Crystal record: ScCu2N2Cl (P-6m2)

The formula and the starting structure were drawn at random, so another structure may well be more stable.

Method
We optimised the atoms and lattice with plane-wave r2SCAN in our DFT code, keeping the symmetry. For comparison we relaxed it with PBEsol (our DFT code) and the machine-learned potential PET-MAD-S 1.6.

Computing times, on virtual CPUs of a shared Intel Xeon (Granite Rapids) server
Method | k-points | One run
r2SCAN (our DFT code) | 14×14×5 | 93 s on 1 CPU
r2SCAN (VASP) | 14×14×5 | not given
PBEsol (our DFT code) | 14×14×5 | 50 s on 1 CPU
r2SCAN (our DFT code, second run) | 14×14×5 | 54 s on 1 CPU
PET-MAD-S 1.6 | n/a | under 1 s on 1 CPU
One run is the wall time to compute the 6-atom cell from scratch, at fixed geometry with those k-points, plus any analysis of its bands, orbitals and charges, which differs between methods.

The density of states is a broadened average over interpolated bands, and can be 20% or more from the value at the Fermi level itself.

Structure
{"space_group": "P-6m2 (No. 187)", "abc_angstrom": [3.195, 3.195, 8.728], "angles": [90, 90, 120], "sites": [["N", "2g", 0, 0, 0.3501], ["Cl", "1e", 0.6667, 0.3333, 0], ["Sc", "1d", 0.3333, 0.6667, 0.5], ["Cu", "2i", 0.6667, 0.3333, 0.2535]]}

Properties
Property | r2SCAN | PBEsol | PET-MAD-S 1.6
Formation energy (eV/atom) | −0.407 | −0.372 | −0.441
Volume per atom (Å³) | 12.86 | 12.56 | 12.77
Bulk modulus (GPa) | n/a | 136 | n/a
Density of states at E_F (states/eV per atom) | 0.91 | 0.90 | n/a
Shear modulus (GPa) | n/a | 48 | n/a
Debye temperature from elasticity (K) | n/a | 438 | n/a
Highest phonon at Γ (cm⁻¹) | n/a | 409 | 410

It has no band gap in r2SCAN, and the states at the Fermi level are mainly N p and Cu d.

Stability
At 0 K, PBEsol finds no imaginary vibration at the zone centre, though PET-MAD-S 1.6 finds a vibration that is very soft or unstable.